Relaxed structures from a DFT study of an interstitial N2 molecule in amorphous In-Ga-Zn oxide (In:Ga:Zn = 2:1:2)

They can include metastable forms and reference structures, such as a clean host or a free molecule. Learned potentials proposed many of the starting structures, and made any amorphous part.

A periodic cell (Ga14In28N2O91Zn28), relaxed in r2SCAN:
163
Lattice="12.7584 0 0 0 12.7584 0 0 0 12.7584" pbc="T T T"
O 5.973 8.25 0.066
In 7.349 12.225 0.053
Zn 11.19 3.047 0.241
O 3.2 8.199 0.206
O 3.868 2.189 0.302
In 0.559 5.722 0.306
Zn 4.709 6.716 0.292
Zn 4.56 9.796 0.322
Ga 0.558 11.839 0.4
In 8.304 5.467 0.482
O 9.15 0.422 0.561
Zn 10.188 10.61 0.622
O 10.866 8.591 0.718
In 5.83 2.779 0.817
O 9.513 3.853 1.068
O 6.127 10.934 1.165
In 7.393 9.137 1.274
Zn 12.669 8.955 1.427
O 11.709 11.681 1.352
O 1.593 2.84 1.493
O 1.808 12.589 1.542
O 0.905 7.214 1.74
O 8.311 7.16 1.656
O 11.357 1.941 1.956
O 12.3 4.834 2.047
O 4.091 6.328 2.015
In 9.093 1.875 2.131
O 3.66 10.078 2.126
O 7.082 1.851 2.206
In 3.222 1.782 2.329
In 2.789 8.036 2.287
O 9.096 9.991 2.31
Ga 11.387 0.205 2.598
Zn 0.116 3.063 2.649
O 4.731 3.292 2.56
Ga 2.275 11.223 2.638
Zn 10.415 4.511 2.684
In 9.959 8.047 2.69
O 1.011 9.92 2.755
Ga 4.805 5.038 3.069
In 5.355 10.842 3.128
O 4.394 0.162 3.231
O 6.296 8.765 3.185
O 6.643 5.253 3.254
Zn 12.528 6.546 3.256
Zn 7.223 7.027 3.4
O 9.759 0.286 3.546
O 11.769 8.48 3.521
Zn 8.745 11.338 3.556
Zn 6.15 1.056 3.664
O 10.553 6.094 3.68
O 9.356 3.236 3.856
O 6.958 11.957 4.004
O 12.54 12.47 3.966
O 3.092 7.995 4.323
In 12.304 10.321 4.298
Zn 7.555 3.975 4.379
O 2.987 2.058 4.483
O 8.705 7.742 4.479
O 2.455 11.491 4.454
O 12.449 2.69 4.614
O 3.967 5 4.712
O 0.664 6.198 4.938
Ga 3.236 0.299 5.024
O 6.366 2.471 5.043
Zn 2.654 6.302 5.103
O 4.896 10.195 5.142
O 10.28 10.737 5.053
Zn 5.993 8.525 5.17
Ga 0.132 0.963 5.257
Ga 9.775 6.359 5.377
In 2.867 9.692 5.428
Zn 0.288 4.394 5.498
In 4.403 3.194 5.601
Zn 9.829 12.55 5.622
In 10.361 2.973 5.66
Zn 9.298 9.179 5.697
O 8.351 5.22 5.75
O 0.716 9.52 5.877
In 6.36 11.5 6.019
O 4.729 0.205 6.134
Zn 12.687 7.606 6.112
O 7.427 9.66 6.136
O 1.608 0.529 6.218
O 11.195 4.819 6.218
O 10.673 7.749 6.338
O 11.351 0.883 6.402
O 8.091 0.005 6.499
Zn 7.252 1.98 6.691
O 1.717 3.778 6.664
O 5.638 7.31 6.689
O 2.345 6.634 7.009
O 8.955 2.711 7.108
O 5.698 4.086 7.17
In 7.031 5.753 7.266
Zn 1.846 2.01 7.406
O 3.066 9.553 7.558
O 3.814 2.197 7.746
Ga 1.973 5.075 7.914
O 8.402 7.356 7.916
Ga 4.773 0.476 7.977
In 3.885 7.481 8.039
In 0.952 9.836 7.969
Zn 11.368 5.085 8.089
O 12.718 7.997 8.129
In 7.139 8.983 8.094
Ga 11.747 0.33 8.2
O 5.808 11.433 8.15
Zn 10.72 8.061 8.341
O 6.457 1.266 8.434
O 12.34 11.378 8.505
Ga 4.71 3.59 8.639
O 8.654 10.37 8.61
In 8.074 12.355 8.556
O 0.439 1.446 8.777
Zn 9.446 2.548 8.919
O 3.531 4.995 8.923
O 10.105 0.551 9.004
O 0.488 5.033 9
O 5.312 8.601 9.049
O 3.435 12.501 9.078
In 4.135 10.491 9.207
O 10.946 3.661 9.328
O 10.453 6.341 9.287
O 7.385 5.369 9.383
Zn 0.532 6.903 9.636
Ga 8.588 6.728 9.749
O 2.511 7.388 9.851
O 1.583 10.139 9.953
In 1.882 0.557 10.169
O 10.846 8.988 10.185
In 12.69 3.072 10.302
O 5.359 3.276 10.292
O 7.636 8.316 10.364
In 6.793 1.761 10.504
In 9.032 10.074 10.61
In 12.306 10.697 10.595
O 7.894 12.456 10.641
O 8.701 2.467 10.676
Zn 3.207 5.778 10.729
Zn 6.218 4.948 10.841
Zn 10.529 4.959 10.777
O 1.848 2.502 10.932
Ga 5.778 8.29 10.927
O 5.026 6.504 11.114
O 4.611 9.853 11.123
In 9.882 0.682 11.287
O 10.55 11.399 11.436
O 0.579 12.426 11.423
O 0.194 7.264 11.54
In 1.928 8.713 11.466
O 11.548 1.836 11.59
O 9.342 6.278 11.594
Zn 10.998 7.756 11.736
N 3.629 0.018 11.848
O 12.064 4.481 11.903
O 6.221 1.123 12.34
O 2.376 4.979 12.269
O 8.344 10.303 12.525
Ga 2.423 3.153 12.581
O 0.584 10.021 12.58
N 3.844 12.022 12.609
O 6.526 4.593 12.746

A periodic cell (Ga14In28N2O91Zn28), relaxed in HSE06:
163
Lattice="12.7584 0 0 0 12.7584 0 0 0 12.7584" pbc="T T T"
In 7.353 12.234 0.048
O 5.963 8.283 0.066
Zn 11.181 3.031 0.239
O 3.177 8.227 0.213
O 3.893 2.215 0.319
In 0.557 5.712 0.309
Zn 4.691 6.765 0.303
Zn 4.557 9.813 0.318
Ga 0.545 11.816 0.384
In 8.329 5.472 0.468
O 9.138 0.442 0.55
Zn 10.186 10.595 0.615
O 10.858 8.585 0.723
In 5.856 2.787 0.812
O 9.518 3.861 1.071
O 6.14 10.953 1.174
In 7.386 9.153 1.271
O 11.696 11.683 1.338
Zn 12.667 8.946 1.432
O 1.622 2.814 1.519
O 1.794 12.553 1.51
O 8.312 7.166 1.632
O 0.906 7.205 1.737
O 11.352 1.935 1.959
O 4.091 6.362 2.028
In 9.095 1.879 2.131
O 12.315 4.825 2.052
O 3.662 10.089 2.129
O 7.093 1.865 2.212
In 2.775 8.052 2.293
O 9.081 9.984 2.304
In 3.276 1.83 2.351
O 4.763 3.331 2.542
Ga 11.378 0.196 2.589
Zn 0.123 3.046 2.643
Ga 2.265 11.224 2.632
Zn 10.429 4.508 2.685
In 9.95 8.053 2.682
O 1.009 9.916 2.765
Ga 4.805 5.066 3.073
In 5.351 10.851 3.126
O 4.403 0.184 3.227
O 6.298 8.781 3.185
O 6.631 5.277 3.296
Zn 12.529 6.543 3.26
Zn 7.226 7.045 3.37
O 9.753 0.284 3.534
O 11.756 8.486 3.509
Zn 8.737 11.34 3.546
Zn 6.168 1.061 3.671
O 10.544 6.103 3.669
O 9.362 3.24 3.857
O 6.948 11.95 4.015
O 12.52 12.455 3.962
O 3.056 8.022 4.326
In 12.297 10.312 4.294
Zn 7.563 3.99 4.393
O 2.474 11.506 4.441
O 3.05 2.08 4.499
O 8.704 7.748 4.464
O 12.447 2.678 4.616
O 3.949 5.001 4.699
O 0.662 6.201 4.946
Ga 3.258 0.313 5.016
O 10.275 10.729 5.04
O 6.379 2.477 5.062
Zn 2.655 6.322 5.114
O 4.888 10.204 5.136
Ga 0.122 0.948 5.247
Zn 5.988 8.544 5.178
Ga 9.762 6.369 5.362
In 2.86 9.718 5.426
Zn 0.294 4.391 5.508
In 10.374 2.981 5.644
In 4.436 3.226 5.604
Zn 9.838 12.538 5.627
Zn 9.286 9.178 5.69
O 8.351 5.235 5.775
O 0.712 9.539 5.877
In 6.352 11.492 6.024
O 4.731 0.187 6.142
Zn 12.668 7.616 6.099
O 1.616 0.547 6.183
O 11.204 4.802 6.217
O 7.417 9.662 6.154
O 10.658 7.744 6.33
O 11.362 0.859 6.402
O 8.092 12.729 6.511
Zn 7.283 1.93 6.684
O 1.705 3.779 6.685
O 5.629 7.318 6.698
O 2.382 6.613 7.031
O 8.986 2.673 7.081
O 5.661 4.129 7.174
In 7.019 5.772 7.271
Zn 1.861 2.004 7.391
O 3.055 9.57 7.561
O 3.828 2.184 7.752
Ga 1.981 5.065 7.934
O 8.391 7.369 7.927
Ga 4.773 0.471 7.98
In 3.878 7.515 8.04
In 0.94 9.827 7.966
Zn 11.384 5.068 8.089
O 12.712 7.994 8.115
In 7.137 8.982 8.103
O 5.794 11.433 8.148
Ga 11.758 0.318 8.197
Zn 10.716 8.04 8.34
O 6.464 1.25 8.436
O 12.342 11.368 8.497
Ga 4.707 3.579 8.643
O 8.623 10.37 8.637
In 8.077 12.348 8.566
O 0.45 1.431 8.777
Zn 9.481 2.526 8.899
O 10.113 0.529 8.996
O 3.501 4.937 8.971
O 0.487 5.041 9.003
O 5.312 8.608 9.047
O 3.434 12.498 9.096
In 4.152 10.501 9.202
O 10.969 3.646 9.328
O 10.433 6.323 9.27
O 7.365 5.392 9.376
Zn 0.543 6.908 9.625
Ga 8.58 6.727 9.75
O 2.518 7.383 9.86
O 1.521 10.084 9.954
In 1.872 0.554 10.17
O 10.826 8.981 10.186
In 12.684 3.05 10.32
O 5.392 3.27 10.277
O 7.626 8.31 10.376
In 6.806 1.758 10.5
O 8.709 2.441 10.645
In 9.024 10.06 10.618
In 12.287 10.689 10.582
O 7.889 12.459 10.639
Zn 3.207 5.772 10.743
Zn 6.211 4.952 10.845
Zn 10.554 4.967 10.764
Ga 5.769 8.296 10.929
O 1.822 2.476 10.965
O 5.023 6.511 11.136
O 4.602 9.858 11.109
In 9.875 0.672 11.279
O 10.539 11.392 11.418
O 0.584 12.394 11.403
O 0.19 7.243 11.541
In 1.901 8.699 11.472
O 11.534 1.82 11.586
O 9.349 6.271 11.584
Zn 11.002 7.761 11.74
N 3.625 0.047 11.853
O 12.066 4.466 11.911
O 6.244 1.137 12.337
O 2.361 4.963 12.283
O 8.337 10.313 12.522
Ga 2.427 3.14 12.598
O 0.557 10.003 12.573
N 3.884 12.058 12.596
O 6.576 4.576 12.737

A periodic cell (Ga14In28O91Zn28), relaxed in r2SCAN:
161
Lattice="12.7584 0 0 0 12.7584 0 0 0 12.7584" pbc="T T T"
In 7.352 12.224 0.025
O 5.968 8.27 0.055
O 3.838 2.049 0.226
Zn 11.211 3.043 0.232
O 3.204 8.19 0.196
In 0.58 5.716 0.293
Zn 4.708 6.728 0.277
Zn 4.555 9.84 0.308
Ga 0.603 11.824 0.396
O 9.158 0.42 0.542
In 8.296 5.45 0.47
Zn 10.208 10.618 0.61
In 5.796 2.723 0.745
O 10.875 8.591 0.704
O 9.524 3.848 1.052
O 6.113 10.949 1.136
In 7.4 9.144 1.254
O 11.742 11.691 1.337
Zn 12.681 8.945 1.411
O 1.61 2.824 1.485
O 1.896 12.564 1.491
O 8.312 7.156 1.635
O 0.915 7.209 1.731
O 11.366 1.951 1.948
O 12.314 4.832 2.035
O 4.116 6.336 2.005
In 9.087 1.876 2.11
O 3.679 10.083 2.094
O 7.07 1.818 2.15
In 3.227 1.702 2.273
In 2.802 8.031 2.272
O 9.105 9.993 2.293
O 4.694 3.282 2.454
Ga 11.4 0.215 2.581
Zn 0.139 3.066 2.641
Ga 2.301 11.216 2.632
Zn 10.426 4.507 2.665
In 9.962 8.044 2.67
O 1.024 9.924 2.732
Ga 4.809 5.006 3.024
In 5.375 10.841 3.114
O 4.416 0.137 3.235
O 6.646 5.238 3.231
Zn 12.538 6.542 3.247
O 6.312 8.77 3.169
Zn 7.22 7.018 3.372
O 9.773 0.289 3.529
O 11.776 8.48 3.499
Zn 8.761 11.34 3.544
Zn 6.164 1.054 3.638
O 10.559 6.092 3.663
O 9.357 3.233 3.84
O 12.563 12.477 3.944
O 6.975 11.955 3.995
O 3.103 7.999 4.307
In 12.32 10.321 4.278
O 3.008 2.041 4.445
Zn 7.562 3.981 4.373
O 2.463 11.487 4.447
O 8.705 7.741 4.46
O 12.468 2.69 4.605
O 3.971 4.979 4.669
O 0.682 6.196 4.927
Ga 3.254 0.294 5.018
O 6.365 2.471 5.018
O 10.298 10.735 5.035
Zn 2.679 6.299 5.082
O 4.91 10.193 5.127
Ga 0.159 0.963 5.243
Zn 6.019 8.531 5.159
Ga 9.779 6.362 5.357
In 2.883 9.69 5.424
Zn 0.313 4.391 5.494
In 10.384 2.971 5.635
In 4.394 3.188 5.591
Zn 9.858 12.55 5.607
O 8.356 5.225 5.742
Zn 9.307 9.18 5.68
O 0.728 9.513 5.86
In 6.368 11.502 6.011
O 4.73 0.195 6.147
Zn 12.692 7.601 6.094
O 7.441 9.664 6.129
O 1.63 0.532 6.215
O 11.214 4.815 6.203
O 10.678 7.747 6.32
O 11.383 0.876 6.392
O 8.114 0 6.475
Zn 7.275 1.971 6.652
O 1.752 3.771 6.653
O 5.656 7.338 6.703
O 2.381 6.633 6.991
O 8.976 2.702 7.08
O 5.693 4.101 7.147
In 7.039 5.761 7.26
Zn 1.863 2.004 7.419
O 3.077 9.578 7.556
O 3.834 2.189 7.742
Ga 1.993 5.079 7.9
O 8.415 7.364 7.914
Ga 4.809 0.481 7.991
In 3.894 7.502 8.044
In 0.955 9.828 7.953
Zn 11.376 5.091 8.074
O 12.725 7.987 8.111
In 7.144 8.986 8.09
O 5.809 11.437 8.143
Ga 11.789 0.327 8.192
Zn 10.721 8.061 8.328
O 6.499 1.269 8.403
O 12.342 11.362 8.488
In 8.123 12.358 8.531
Ga 4.721 3.596 8.624
O 8.673 10.366 8.59
O 0.485 1.424 8.794
Zn 9.469 2.545 8.893
O 3.538 4.991 8.925
O 10.141 0.554 8.988
O 0.501 5.035 8.976
O 5.312 8.633 9.065
In 4.135 10.517 9.223
O 3.548 12.562 9.232
O 10.96 3.664 9.312
O 10.463 6.342 9.28
O 7.389 5.377 9.369
Zn 0.539 6.901 9.625
Ga 8.594 6.733 9.748
O 2.523 7.384 9.84
O 1.601 10.14 9.932
In 1.955 0.593 10.243
O 10.858 8.991 10.172
In 12.7 3.07 10.285
O 5.38 3.276 10.271
O 7.639 8.328 10.357
In 6.814 1.757 10.468
In 9.048 10.086 10.595
In 12.331 10.704 10.582
O 7.939 12.438 10.615
O 8.721 2.461 10.65
Zn 3.218 5.773 10.727
Zn 6.225 4.951 10.829
Zn 10.539 4.96 10.769
O 1.868 2.544 10.919
Ga 5.78 8.308 10.928
O 5.038 6.513 11.104
O 4.573 9.884 11.142
In 9.901 0.682 11.273
In 1.951 8.72 11.45
O 10.579 11.401 11.429
O 0.63 12.425 11.426
O 0.212 7.259 11.528
O 11.571 1.83 11.579
O 9.338 6.268 11.583
Zn 11.018 7.763 11.721
O 12.079 4.479 11.889
O 6.209 1.084 12.271
O 2.414 4.972 12.283
O 8.358 10.309 12.514
Ga 2.453 3.141 12.586
O 0.592 10.013 12.561
O 6.532 4.554 12.721
